Relaxed structures: I4/mcm Cr5B3(112) on R-3m Bi2GeTe4(0001)

2 cells of Cr5B3(112) on 6 of Bi2GeTe4(0001), with [1-10] along [10-10]; the film is strained by +4.3% and −1.8% in the plane and −0.2% along its normal. The learned potential PET-MAD placed the film on the substrate, for up to three pairs of terminations. DFT then relaxed up to 6 Å on each side of the interface, with the rest of the substrate held and the rest of the film rigid, and the same atoms of each slab alone.

The interface (48 B, 24 Bi, 80 Cr, 12 Ge and 48 Te atoms), relaxed in r2SCAN+rVV10:
212
Lattice="0 7.5043 0 -12.9978 0 0 0 0 51.84" pbc="T T F"
Te -10.829 1.252 6.563
Te -6.496 1.252 6.563
Te -2.163 1.252 6.563
Te -12.995 5.005 6.563
Te -8.662 5.005 6.563
Te -4.33 5.005 6.563
Bi -12.992 0.002 8.306
Bi -8.66 0.002 8.306
Bi -4.327 0.002 8.306
Bi -10.826 3.754 8.306
Bi -6.493 3.754 8.306
Bi -2.161 3.754 8.306
Te -12.996 2.503 10.414
Te -8.663 2.503 10.414
Te -4.331 2.503 10.414
Te -10.829 6.255 10.414
Te -6.497 6.255 10.414
Te -2.164 6.255 10.414
Ge -10.831 1.251 12.051
Ge -6.499 1.251 12.051
Ge -2.166 1.251 12.051
Ge -8.665 5.003 12.051
Ge -4.333 5.003 12.051
Ge 0 5.003 12.051
Te -8.665 0 13.698
Te -4.333 0 13.698
Te 0 0 13.698
Te -10.831 3.752 13.698
Te -6.499 3.752 13.698
Te -2.166 3.752 13.698
Bi -8.665 2.501 15.791
Bi -4.333 2.501 15.791
Bi 0 2.501 15.791
Bi -10.831 6.254 15.791
Bi -6.499 6.254 15.791
Bi -2.166 6.254 15.791
Te -10.831 1.251 17.536
Te -6.499 1.251 17.536
Te -2.166 1.251 17.536
Te -8.665 5.003 17.536
Te -4.333 5.003 17.536
Te 0 5.003 17.536
Te -8.665 0 20.658
Te -4.333 0 20.658
Te 0 0 20.658
Te -10.831 3.752 20.658
Te -6.499 3.752 20.658
Te -2.166 3.752 20.658
Bi -8.665 2.501 22.403
Bi -4.333 2.501 22.403
Bi 0 2.501 22.403
Bi -10.831 6.254 22.403
Bi -6.499 6.254 22.403
Bi -2.166 6.254 22.403
Te -10.831 1.251 24.496
Te -6.499 1.251 24.496
Te -2.166 1.251 24.496
Te -8.665 5.003 24.496
Te -4.333 5.003 24.496
Te 0 5.003 24.496
Ge -8.665 0 26.143
Ge -4.333 0 26.143
Ge 0 0 26.143
Ge -10.831 3.752 26.143
Ge -6.499 3.752 26.143
Ge -2.166 3.752 26.143
Te -4.434 2.515 27.642
Te -8.732 2.494 27.765
Te -0.006 2.564 27.799
Te -6.49 6.243 27.81
Te -10.82 6.298 27.826
Te -2.189 6.284 27.771
Bi -12.977 5.061 29.394
Bi -8.132 4.599 29.648
Bi -1.924 1.789 30.034
Bi -3.927 4.125 30.063
Bi -6.294 2.672 31.476
Bi -12.485 2.725 31.676
Te -8.969 0.818 32.844
Te -5.71 6.288 32.798
Te -12.189 6.669 32.83
Te -2.557 0.752 32.921
Te -9.057 4.816 32.89
Te -2.426 4.787 32.886
B -11.596 2.787 34.037
B -5.109 2.82 33.972
Cr -6.83 4.04 34.147
Cr -0.342 1.575 34.202
Cr -6.883 1.692 34.218
Cr -0.349 3.932 34.209
Cr -9.475 2.807 34.41
Cr -2.986 2.8 34.42
Cr -11.01 0.868 34.665
Cr -4.587 0.883 34.67
Cr -11.07 4.732 34.675
Cr -4.504 4.728 34.661
Cr -12.552 6.556 35.336
Cr -6.036 6.573 35.31
Cr -8.613 0.369 35.462
Cr -2.116 0.363 35.499
Cr -8.624 5.246 35.475
Cr -2.121 5.249 35.486
B -10.339 6.553 35.541
B -3.84 6.564 35.536
Cr -11.791 2.796 36.148
Cr -5.298 2.82 36.126
B -6.552 4.672 36.233
B -6.55 0.96 36.254
B -0.048 0.952 36.264
B -9.827 1.916 36.259
B -3.342 1.912 36.259
B -9.833 3.698 36.257
B -3.333 3.696 36.264
B -0.051 4.65 36.257
Cr -7.788 2.81 36.394
Cr -1.294 2.807 36.41
B -9.26 6.561 36.99
B -2.771 6.557 37
Cr -11.011 0.348 37.124
Cr -4.524 0.348 37.128
Cr -11.018 5.265 37.128
Cr -4.523 5.266 37.125
Cr -7.027 6.566 37.376
Cr -0.523 6.553 37.382
Cr -8.603 0.935 37.777
Cr -2.113 0.931 37.78
Cr -8.611 4.684 37.778
Cr -2.11 4.68 37.779
Cr -10.155 2.808 38.179
Cr -3.663 2.805 38.176
Cr -12.71 1.527 38.398
Cr -6.213 1.527 38.394
Cr -12.707 4.086 38.396
Cr -6.214 4.087 38.386
B -7.961 2.808 38.562
B -1.464 2.806 38.566
Cr -9.405 6.56 39.142
Cr -2.909 6.559 39.147
B -10.646 0.929 39.277
B -4.147 0.929 39.277
B -10.645 4.686 39.276
B -4.146 4.686 39.276
B -7.396 5.669 39.278
B -0.898 5.669 39.278
B -7.396 7.45 39.279
B -0.897 7.45 39.279
Cr -11.89 6.559 39.419
Cr -5.391 6.559 39.419
B -6.831 2.807 39.991
B -0.332 2.807 39.991
Cr -8.585 1.521 40.164
Cr -2.086 1.521 40.164
Cr -8.586 4.091 40.164
Cr -2.087 4.091 40.164
Cr -11.121 2.808 40.366
Cr -4.623 2.808 40.366
Cr -12.674 0.939 40.758
Cr -6.175 0.939 40.758
Cr -12.674 4.676 40.757
Cr -6.175 4.676 40.757
Cr -7.774 6.56 41.181
Cr -1.275 6.56 41.181
Cr -10.274 0.365 41.421
Cr -3.775 0.365 41.421
Cr -10.273 5.25 41.421
Cr -3.774 5.25 41.421
B -12.018 6.559 41.529
B -5.519 6.559 41.529
Cr -7.013 2.808 42.141
Cr -0.514 2.808 42.141
B -8.245 0.947 42.282
B -1.746 0.947 42.282
B -11.481 1.921 42.313
B -4.982 1.921 42.313
B -11.481 3.693 42.313
B -4.982 3.693 42.313
B -8.249 4.668 42.285
B -1.75 4.668 42.285
Cr -9.472 2.806 42.402
Cr -2.973 2.806 42.402
B -10.906 6.559 42.962
B -4.407 6.559 42.962
Cr -12.728 0.318 43.053
Cr -6.229 0.318 43.053
Cr -12.727 5.293 43.051
Cr -6.228 5.293 43.051
Cr -8.712 6.562 43.29
Cr -2.213 6.562 43.29
Cr -10.35 0.96 43.975
Cr -3.851 0.96 43.975
Cr -10.348 4.657 43.976
Cr -3.849 4.657 43.976
Cr -11.956 2.809 44.215
Cr -5.457 2.809 44.215
Cr -7.906 1.496 44.404
Cr -1.407 1.496 44.404
Cr -7.907 4.12 44.404
Cr -1.408 4.12 44.404
B -9.583 2.808 44.546
B -3.084 2.808 44.546
B -12.355 0.833 45.049
B -5.856 0.833 45.049
B -12.355 4.789 45.048
B -5.856 4.789 45.048
Cr -11.086 6.562 45.018
Cr -4.587 6.562 45.018
Cr -7.096 6.562 45.148
Cr -0.597 6.562 45.148
B -9.04 5.726 45.267
B -2.541 5.726 45.267
B -9.039 7.398 45.268
B -2.54 7.398 45.268

The strained slab of I4/mcm Cr5B3(112) alone (48 B and 80 Cr atoms), relaxed in r2SCAN+rVV10:
128
Lattice="0 7.5043 0 -12.9978 0 0 0 0 25.6" pbc="T T F"
B -11.652 2.805 7.117
B -5.153 2.805 7.117
Cr -6.996 1.695 7.516
Cr -0.498 1.695 7.516
Cr -6.996 3.914 7.516
Cr -0.497 3.914 7.516
Cr -9.476 2.804 7.606
Cr -2.977 2.804 7.606
Cr -11.167 0.945 8.006
Cr -4.668 0.945 8.006
Cr -11.168 4.664 8.007
Cr -4.669 4.664 8.007
Cr -12.604 6.557 8.418
Cr -6.105 6.557 8.418
B -10.36 6.557 8.532
B -3.861 6.557 8.532
Cr -8.639 0.364 8.629
Cr -2.14 0.364 8.629
Cr -8.639 5.245 8.629
Cr -2.14 5.245 8.629
Cr -11.846 2.804 9.337
Cr -5.347 2.804 9.337
B -9.855 1.915 9.434
B -3.356 1.915 9.434
B -9.855 3.694 9.434
B -3.356 3.694 9.434
B -6.593 0.94 9.467
B -0.094 0.94 9.467
B -6.593 4.67 9.467
B -0.094 4.67 9.467
Cr -7.838 2.805 9.624
Cr -1.339 2.805 9.624
B -9.299 6.557 10.142
B -2.8 6.557 10.142
Cr -11.043 0.322 10.308
Cr -4.544 0.322 10.308
Cr -11.043 5.287 10.308
Cr -4.544 5.287 10.308
Cr -7.061 6.557 10.539
Cr -0.562 6.557 10.539
Cr -8.669 0.929 10.969
Cr -2.17 0.929 10.969
Cr -8.669 4.68 10.969
Cr -2.17 4.68 10.969
Cr -10.207 2.804 11.36
Cr -3.708 2.804 11.36
Cr -12.737 1.52 11.575
Cr -6.238 1.52 11.575
Cr -12.737 4.089 11.575
Cr -6.238 4.089 11.575
B -7.994 2.804 11.755
B -1.495 2.804 11.755
Cr -9.435 6.557 12.325
Cr -2.936 6.557 12.325
B -10.681 0.926 12.458
B -4.182 0.926 12.458
B -10.679 4.683 12.457
B -4.18 4.683 12.457
B -7.431 5.667 12.459
B -0.932 5.667 12.459
B -7.431 7.447 12.46
B -0.932 7.447 12.46
Cr -11.925 6.557 12.6
Cr -5.426 6.557 12.6
B -6.865 2.804 13.172
B -0.366 2.804 13.172
Cr -8.62 1.519 13.345
Cr -2.121 1.519 13.345
Cr -8.62 4.089 13.345
Cr -2.121 4.089 13.345
Cr -11.156 2.805 13.547
Cr -4.657 2.805 13.547
Cr -12.709 0.937 13.939
Cr -6.21 0.937 13.939
Cr -12.708 4.674 13.938
Cr -6.209 4.674 13.938
Cr -7.808 6.557 14.361
Cr -1.31 6.557 14.361
Cr -10.308 0.363 14.601
Cr -3.809 0.363 14.601
Cr -10.308 5.248 14.601
Cr -3.809 5.248 14.601
B -12.052 6.557 14.71
B -5.553 6.557 14.71
Cr -7.048 2.805 15.322
Cr -0.549 2.805 15.322
B -8.279 0.944 15.462
B -1.78 0.944 15.462
B -11.516 1.918 15.493
B -5.017 1.918 15.493
B -11.515 3.691 15.494
B -5.016 3.691 15.494
B -8.284 4.665 15.465
B -1.785 4.665 15.465
Cr -9.507 2.804 15.582
Cr -3.008 2.804 15.582
B -10.94 6.556 16.143
B -4.441 6.556 16.143
Cr -12.762 0.316 16.233
Cr -6.263 0.316 16.233
Cr -12.761 5.291 16.232
Cr -6.262 5.291 16.232
Cr -8.747 6.559 16.471
Cr -2.248 6.559 16.471
Cr -10.384 0.958 17.156
Cr -3.885 0.958 17.156
Cr -10.383 4.654 17.157
Cr -3.884 4.654 17.157
Cr -11.991 2.806 17.396
Cr -5.492 2.806 17.396
Cr -7.941 1.494 17.584
Cr -1.442 1.494 17.584
Cr -7.941 4.117 17.584
Cr -1.442 4.117 17.584
B -9.618 2.805 17.727
B -3.119 2.805 17.727
B -12.39 0.83 18.23
B -5.891 0.83 18.23
B -12.389 4.787 18.229
B -5.89 4.787 18.229
Cr -11.12 6.559 18.199
Cr -4.621 6.559 18.199
Cr -7.131 6.559 18.329
Cr -0.632 6.559 18.329
B -9.074 5.723 18.448
B -2.575 5.723 18.448
B -9.073 7.395 18.449
B -2.574 7.395 18.449

The interface (48 B, 24 Bi, 80 Cr, 12 Ge and 48 Te atoms), relaxed in r2SCAN+rVV10:
212
Lattice="0 7.5043 0 -12.9978 0 0 0 0 51.84" pbc="T T F"
Te -10.829 1.252 6.79
Te -6.496 1.252 6.79
Te -2.163 1.252 6.79
Te -12.995 5.005 6.79
Te -8.662 5.005 6.79
Te -4.33 5.005 6.79
Bi -12.992 0.002 8.533
Bi -8.66 0.002 8.533
Bi -4.327 0.002 8.533
Bi -10.826 3.754 8.533
Bi -6.493 3.754 8.533
Bi -2.161 3.754 8.533
Te -12.996 2.503 10.641
Te -8.663 2.503 10.641
Te -4.331 2.503 10.641
Te -10.829 6.255 10.641
Te -6.497 6.255 10.641
Te -2.164 6.255 10.641
Ge -10.831 1.251 12.278
Ge -6.499 1.251 12.278
Ge -2.166 1.251 12.278
Ge -8.665 5.003 12.278
Ge -4.333 5.003 12.278
Ge 0 5.003 12.278
Te -8.665 0 13.925
Te -4.333 0 13.925
Te 0 0 13.925
Te -10.831 3.752 13.925
Te -6.499 3.752 13.925
Te -2.166 3.752 13.925
Bi -8.665 2.501 16.018
Bi -4.333 2.501 16.018
Bi 0 2.501 16.018
Bi -10.831 6.254 16.018
Bi -6.499 6.254 16.018
Bi -2.166 6.254 16.018
Te -10.831 1.251 17.763
Te -6.499 1.251 17.763
Te -2.166 1.251 17.763
Te -8.665 5.003 17.763
Te -4.333 5.003 17.763
Te 0 5.003 17.763
Te -8.665 0 20.885
Te -4.333 0 20.885
Te 0 0 20.885
Te -10.831 3.752 20.885
Te -6.499 3.752 20.885
Te -2.166 3.752 20.885
Bi -8.665 2.501 22.63
Bi -4.333 2.501 22.63
Bi 0 2.501 22.63
Bi -10.831 6.254 22.63
Bi -6.499 6.254 22.63
Bi -2.166 6.254 22.63
Te -10.831 1.251 24.723
Te -6.499 1.251 24.723
Te -2.166 1.251 24.723
Te -8.665 5.003 24.723
Te -4.333 5.003 24.723
Te 0 5.003 24.723
Ge -8.665 0 26.37
Ge -4.333 0 26.37
Ge 0 0 26.37
Ge -10.831 3.752 26.37
Ge -6.499 3.752 26.37
Ge -2.166 3.752 26.37
Te -2.227 6.32 27.95
Te -8.62 2.487 27.964
Te -4.347 2.451 27.977
Te -0.034 2.526 27.973
Te -6.534 6.28 28.008
Te -10.827 6.263 28.127
Bi -8.66 4.86 29.675
Bi -3.969 4.792 30.04
Bi -12.987 4.943 29.962
Bi -2.275 2.046 30.092
Bi -11.088 2.75 31.138
Te -12.689 0.18 31.605
Bi -5.614 1.307 31.581
Te -3.159 7 32.045
Te -6.212 4.864 32.266
Te -8.549 1.098 32.367
Te -9.692 5.066 32.916
Te -1.17 3.86 33.059
Cr -5.298 2.994 33.799
Cr -11.721 3.2 33.827
Cr -5.284 6.81 33.785
Cr -11.803 6.71 33.866
Cr -6.6 1.156 34.206
Cr -0.175 1.22 34.173
B -11.058 1.188 34.442
Cr -9.364 2.545 34.446
B -4.472 1.165 34.496
Cr -2.834 2.479 34.53
Cr -9.377 7.323 34.485
Cr -2.812 7.387 34.547
B -3.994 4.063 35.167
Cr -5.97 4.941 35.158
B -3.969 5.786 35.171
B -0.724 6.792 35.227
B -7.218 3.084 35.261
B -10.526 4.053 35.334
Cr -12.501 4.926 35.279
B -10.535 5.803 35.333
B -7.224 6.762 35.252
B -0.702 3.027 35.388
Cr -8.505 4.925 35.471
Cr -1.968 4.913 35.488
B -9.938 1.179 35.942
B -3.452 1.165 36.02
Cr -5.188 2.461 36.142
Cr -11.7 7.409 36.137
Cr -5.183 7.376 36.141
Cr -11.665 2.441 36.164
Cr -7.694 1.169 36.354
Cr -1.175 1.157 36.352
Cr -9.272 3.046 36.769
Cr -2.813 3.05 36.766
Cr -9.291 6.807 36.786
Cr -2.792 6.785 36.772
Cr -4.357 4.921 37.145
Cr -10.852 4.926 37.235
Cr -6.878 3.644 37.394
Cr -0.388 3.627 37.441
Cr -6.887 6.207 37.393
Cr -0.39 6.219 37.413
B -8.639 4.925 37.584
B -2.142 4.917 37.58
Cr -10.08 1.174 38.132
Cr -3.592 1.165 38.158
B -8.07 0.286 38.279
B -1.584 0.283 38.282
B -8.072 2.062 38.279
B -1.587 2.056 38.278
B -11.334 3.034 38.291
B -4.827 3.05 38.275
B -11.327 6.819 38.283
B -4.83 6.794 38.273
Cr -12.563 1.17 38.416
Cr -6.064 1.174 38.403
B -7.515 4.925 38.995
B -1.016 4.925 38.995
Cr -9.269 3.639 39.168
Cr -2.77 3.639 39.168
Cr -9.27 6.209 39.168
Cr -2.771 6.209 39.168
Cr -11.805 4.926 39.37
Cr -5.307 4.926 39.37
Cr -6.856 3.049 39.786
Cr -0.357 3.049 39.786
Cr -6.857 6.801 39.787
Cr -0.359 6.801 39.787
Cr -8.407 1.173 40.205
Cr -1.908 1.173 40.205
Cr -10.943 2.459 40.406
Cr -4.444 2.459 40.406
Cr -10.944 7.393 40.405
Cr -4.445 7.393 40.405
B -12.708 1.173 40.566
B -6.209 1.173 40.566
Cr -7.671 4.925 41.148
Cr -1.172 4.925 41.148
B -8.914 3.058 41.326
B -2.415 3.058 41.326
B -12.152 4.033 41.285
B -5.654 4.033 41.285
B -12.152 5.817 41.285
B -5.653 5.817 41.285
B -8.917 6.792 41.326
B -2.418 6.792 41.326
Cr -10.149 4.925 41.412
Cr -3.651 4.925 41.412
B -11.591 1.173 41.976
B -5.092 1.173 41.976
Cr -6.86 2.454 42.138
Cr -0.361 2.454 42.138
Cr -6.86 7.394 42.137
Cr -0.361 7.394 42.137
Cr -9.395 1.174 42.377
Cr -2.896 1.174 42.377
Cr -10.962 3.047 42.822
Cr -4.463 3.047 42.822
Cr -10.963 6.804 42.825
Cr -4.464 6.804 42.825
Cr -12.617 4.926 43.2
Cr -6.118 4.926 43.2
B -10.246 4.925 43.514
B -3.747 4.925 43.514
Cr -8.531 3.571 43.566
Cr -2.032 3.571 43.566
Cr -8.531 6.281 43.564
Cr -2.032 6.281 43.564
Cr -11.74 1.174 44.071
Cr -7.775 1.175 44.125
Cr -5.242 1.174 44.071
Cr -1.276 1.175 44.125
B -12.922 2.987 44.23
B -6.423 2.987 44.23
B -12.924 6.865 44.23
B -6.425 6.865 44.23
B -9.773 0.323 44.366
B -3.274 0.323 44.366
B -9.774 2.023 44.367
B -3.275 2.023 44.367
Cr -11.016 3.709 44.987
Cr -4.517 3.709 44.987
B -9.289 4.926 44.986
B -2.79 4.926 44.986
Cr -11.018 6.141 44.985
Cr -4.519 6.141 44.985
Cr -7.049 4.927 45.057
Cr -0.55 4.927 45.057

The strained slab of I4/mcm Cr5B3(112) alone (48 B and 80 Cr atoms), relaxed in r2SCAN+rVV10:
128
Lattice="0 7.5043 0 -12.9978 0 0 0 0 25.6" pbc="T T F"
Cr -11.99 3.124 7.215
Cr -5.491 3.124 7.215
Cr -11.99 6.733 7.215
Cr -5.491 6.733 7.215
B -11.058 1.176 7.636
B -4.559 1.176 7.636
Cr -6.771 1.177 7.703
Cr -0.272 1.177 7.703
Cr -9.325 2.471 7.857
Cr -2.826 2.471 7.857
Cr -9.325 7.386 7.857
Cr -2.826 7.386 7.857
B -10.5 4.075 8.381
B -4.002 4.075 8.381
B -10.501 5.782 8.381
B -4.002 5.782 8.381
B -7.317 3.146 8.483
B -0.818 3.146 8.483
Cr -12.519 4.929 8.538
Cr -6.02 4.929 8.538
B -7.317 6.711 8.483
B -0.818 6.711 8.483
Cr -8.528 4.929 8.754
Cr -2.029 4.929 8.754
B -10.029 1.176 9.268
B -3.53 1.176 9.268
Cr -11.749 2.475 9.389
Cr -5.25 2.475 9.389
Cr -11.749 7.382 9.389
Cr -5.25 7.382 9.389
Cr -7.697 1.176 9.65
Cr -1.198 1.176 9.65
Cr -9.363 3.047 10.033
Cr -2.864 3.047 10.033
Cr -9.363 6.81 10.033
Cr -2.864 6.81 10.033
Cr -10.893 4.929 10.421
Cr -4.394 4.929 10.421
Cr -6.932 3.64 10.696
Cr -0.433 3.64 10.696
Cr -6.932 6.217 10.696
Cr -0.433 6.217 10.696
B -8.694 4.928 10.843
B -2.196 4.928 10.843
Cr -10.147 1.176 11.427
Cr -3.648 1.176 11.427
B -11.381 3.057 11.543
B -4.882 3.057 11.543
B -11.381 6.801 11.542
B -4.882 6.801 11.542
B -8.136 0.286 11.555
B -1.638 0.286 11.555
B -8.136 2.067 11.555
B -1.637 2.067 11.555
Cr -12.611 1.177 11.692
Cr -6.112 1.177 11.692
B -7.569 4.928 12.265
B -1.071 4.928 12.265
Cr -9.324 3.643 12.438
Cr -2.825 3.643 12.438
Cr -9.324 6.213 12.438
Cr -2.825 6.213 12.438
Cr -11.86 4.93 12.64
Cr -5.361 4.93 12.64
Cr -6.91 3.053 13.057
Cr -0.411 3.053 13.057
Cr -6.912 6.804 13.057
Cr -0.413 6.804 13.057
Cr -8.462 1.176 13.475
Cr -1.963 1.176 13.475
Cr -10.997 2.462 13.676
Cr -4.498 2.462 13.676
Cr -10.998 7.396 13.675
Cr -4.5 7.396 13.675
B -12.763 1.176 13.836
B -6.264 1.176 13.836
Cr -7.725 4.929 14.419
Cr -1.226 4.929 14.419
B -8.968 3.062 14.596
B -2.469 3.062 14.596
B -12.207 4.037 14.555
B -5.708 4.037 14.555
B -12.207 5.82 14.555
B -5.708 5.82 14.555
B -8.971 6.795 14.596
B -2.473 6.795 14.596
Cr -10.204 4.928 14.682
Cr -3.705 4.928 14.682
B -11.645 1.177 15.247
B -5.146 1.177 15.247
Cr -6.914 2.458 15.408
Cr -0.416 2.458 15.408
Cr -6.914 7.398 15.408
Cr -0.415 7.398 15.408
Cr -9.449 1.178 15.647
Cr -2.95 1.178 15.647
Cr -11.017 3.051 16.092
Cr -4.518 3.051 16.092
Cr -11.018 6.808 16.096
Cr -4.519 6.808 16.096
Cr -12.671 4.93 16.471
Cr -6.173 4.93 16.471
Cr -8.586 3.575 16.837
Cr -2.087 3.575 16.837
B -10.301 4.929 16.784
B -3.802 4.929 16.784
Cr -8.585 6.285 16.834
Cr -2.086 6.285 16.834
Cr -11.795 1.177 17.341
Cr -5.296 1.177 17.341
Cr -7.83 1.178 17.395
Cr -1.331 1.178 17.395
B -12.977 2.99 17.5
B -6.478 2.99 17.5
B -12.979 6.869 17.5
B -6.48 6.869 17.5
B -9.827 0.327 17.637
B -3.328 0.327 17.637
B -9.829 2.027 17.637
B -3.33 2.027 17.637
Cr -11.071 3.713 18.257
Cr -4.572 3.713 18.257
B -9.343 4.93 18.256
Cr -7.104 4.93 18.327
B -2.845 4.93 18.256
Cr -0.605 4.93 18.327
Cr -11.073 6.145 18.255
Cr -4.574 6.145 18.255

The interface (48 B, 24 Bi, 80 Cr, 12 Ge and 48 Te atoms), relaxed in r2SCAN+rVV10:
212
Lattice="0 7.5043 0 -12.9978 0 0 0 0 51.84" pbc="T T F"
Te -10.829 1.252 6.627
Te -6.496 1.252 6.627
Te -2.163 1.252 6.627
Te -12.995 5.005 6.627
Te -8.662 5.005 6.627
Te -4.33 5.005 6.627
Bi -12.992 0.002 8.37
Bi -8.66 0.002 8.37
Bi -4.327 0.002 8.37
Bi -10.826 3.754 8.37
Bi -6.493 3.754 8.37
Bi -2.161 3.754 8.37
Te -12.996 2.503 10.478
Te -8.663 2.503 10.478
Te -4.331 2.503 10.478
Te -10.829 6.255 10.478
Te -6.497 6.255 10.478
Te -2.164 6.255 10.478
Ge -10.831 1.251 12.115
Ge -6.499 1.251 12.115
Ge -2.166 1.251 12.115
Ge -8.665 5.003 12.115
Ge -4.333 5.003 12.115
Ge 0 5.003 12.115
Te -8.665 0 13.762
Te -4.333 0 13.762
Te 0 0 13.762
Te -10.831 3.752 13.762
Te -6.499 3.752 13.762
Te -2.166 3.752 13.762
Bi -8.665 2.501 15.855
Bi -4.333 2.501 15.855
Bi 0 2.501 15.855
Bi -10.831 6.254 15.855
Bi -6.499 6.254 15.855
Bi -2.166 6.254 15.855
Te -10.831 1.251 17.601
Te -6.499 1.251 17.601
Te -2.166 1.251 17.601
Te -8.665 5.003 17.601
Te -4.333 5.003 17.601
Te 0 5.003 17.601
Te -8.665 0 20.722
Te -4.333 0 20.722
Te 0 0 20.722
Te -10.831 3.752 20.722
Te -6.499 3.752 20.722
Te -2.166 3.752 20.722
Bi -8.665 2.501 22.468
Bi -4.333 2.501 22.468
Bi 0 2.501 22.468
Bi -10.831 6.254 22.468
Bi -6.499 6.254 22.468
Bi -2.166 6.254 22.468
Te -10.831 1.251 24.56
Te -6.499 1.251 24.56
Te -2.166 1.251 24.56
Te -8.665 5.003 24.56
Te -4.333 5.003 24.56
Te 0 5.003 24.56
Ge -8.665 0 26.207
Ge -4.333 0 26.207
Ge 0 0 26.207
Ge -10.831 3.752 26.207
Ge -6.499 3.752 26.207
Ge -2.166 3.752 26.207
Te -8.771 2.492 27.776
Te -4.269 2.496 27.782
Te -6.568 6.224 27.849
Te -12.948 2.482 27.86
Te -2.176 6.218 27.916
Te -10.827 6.359 27.889
Bi -4.299 5.06 29.787
Bi -2.157 1.395 29.871
Bi -6.589 1.701 29.855
Bi -10.731 1.227 29.969
Bi -8.259 4.663 30.041
Bi -12.692 4.806 30.191
Te -4.533 0.136 31.385
Te -8.338 7.436 31.488
Te -2.081 3.815 31.619
Te -0.027 7.432 31.701
Te -10.627 3.827 32.254
Te -5.581 3.815 32.83
B -9.826 0.901 33.919
B -3.225 0.898 33.929
B -9.824 6.709 33.913
B -3.225 6.701 33.926
Cr -11.75 0.046 34.033
Cr -5.166 0.055 33.99
Cr -7.788 0.054 34.119
B -6.458 1.798 34.128
B -6.455 5.803 34.117
Cr -1.226 0.045 34.183
B -12.957 1.865 34.194
B -12.947 5.734 34.201
Cr -10.92 2.511 34.707
B -9.182 3.807 34.66
B -2.656 3.804 34.673
Cr -10.908 5.102 34.73
Cr -4.343 2.499 34.815
Cr -4.343 5.109 34.823
Cr -6.974 3.803 35.029
Cr -0.415 3.8 35.031
Cr -8.484 1.941 35.233
Cr -1.948 1.942 35.242
Cr -8.484 5.674 35.239
Cr -1.942 5.665 35.24
Cr -10.098 0.056 35.884
Cr -3.608 0.05 35.891
Cr -12.596 1.316 36.145
Cr -6.131 1.32 36.116
Cr -12.596 6.296 36.148
Cr -6.131 6.287 36.11
B -7.91 0.054 36.231
B -1.406 0.052 36.252
Cr -9.349 3.804 36.789
Cr -2.846 3.805 36.82
B -10.571 1.955 36.898
B -4.093 1.951 36.922
B -7.348 2.913 36.908
B -0.838 2.918 36.908
B -7.347 4.694 36.908
B -0.837 4.689 36.908
B -10.569 5.655 36.898
B -4.097 5.657 36.928
Cr -11.814 3.803 37.061
Cr -5.337 3.803 37.065
B -6.79 0.051 37.659
B -0.289 0.053 37.674
Cr -8.539 1.359 37.765
Cr -2.037 1.359 37.777
Cr -8.538 6.25 37.765
Cr -2.037 6.248 37.777
Cr -11.04 0.053 38.03
Cr -4.547 0.053 38.03
Cr -6.117 1.93 38.438
Cr -6.112 5.676 38.434
Cr -12.625 1.935 38.453
Cr -12.626 5.673 38.454
Cr -7.676 3.804 38.841
Cr -1.177 3.804 38.841
Cr -10.212 2.52 39.042
Cr -3.713 2.52 39.042
Cr -10.211 5.09 39.043
Cr -3.712 5.09 39.043
B -11.966 3.804 39.215
B -5.467 3.804 39.215
Cr -6.907 0.051 39.786
Cr -0.408 0.051 39.786
B -11.401 0.943 39.93
B -4.902 0.943 39.93
B -8.152 1.926 39.928
B -1.653 1.926 39.928
B -8.15 5.682 39.928
B -1.651 5.682 39.928
B -11.401 6.666 39.929
B -4.902 6.666 39.929
Cr -9.396 0.052 40.071
Cr -2.897 0.052 40.071
B -10.851 3.804 40.62
B -4.352 3.804 40.62
Cr -12.611 2.516 40.803
Cr -6.112 2.516 40.803
Cr -12.61 5.09 40.803
Cr -6.112 5.09 40.803
Cr -8.65 3.805 40.999
Cr -2.151 3.805 40.999
Cr -10.203 1.923 41.43
Cr -3.704 1.923 41.43
Cr -10.201 5.687 41.428
Cr -3.703 5.687 41.428
Cr -11.805 0.053 41.858
Cr -5.306 0.053 41.858
Cr -7.796 1.318 42.069
Cr -1.297 1.318 42.069
Cr -7.795 6.293 42.07
Cr -1.296 6.293 42.07
B -9.549 0.053 42.235
B -3.05 0.053 42.235
Cr -11.008 3.806 42.736
Cr -4.509 3.806 42.736
B -12.253 1.937 42.902
B -5.754 1.937 42.902
B -9.001 2.916 42.909
B -2.502 2.916 42.909
B -9.001 4.695 42.907
B -2.502 4.695 42.907
B -12.256 5.672 42.906
B -5.757 5.672 42.906
Cr -7.022 3.805 43.044
Cr -0.523 3.805 43.044
B -8.482 0.052 43.787
B -1.983 0.052 43.787
Cr -10.208 1.376 43.753
Cr -3.709 1.376 43.753
Cr -10.21 6.232 43.753
Cr -3.712 6.232 43.753
Cr -12.716 0.056 43.966
Cr -6.218 0.056 43.966
Cr -7.665 1.953 44.36
Cr -1.166 1.953 44.36
Cr -7.665 5.657 44.358
Cr -1.166 5.657 44.358
Cr -9.366 3.809 44.738
Cr -2.867 3.809 44.738
Cr -11.866 2.715 44.855
Cr -5.367 2.715 44.855
Cr -11.868 4.899 44.858
Cr -5.369 4.899 44.858
B -7.21 3.805 45.234
B -0.712 3.805 45.234
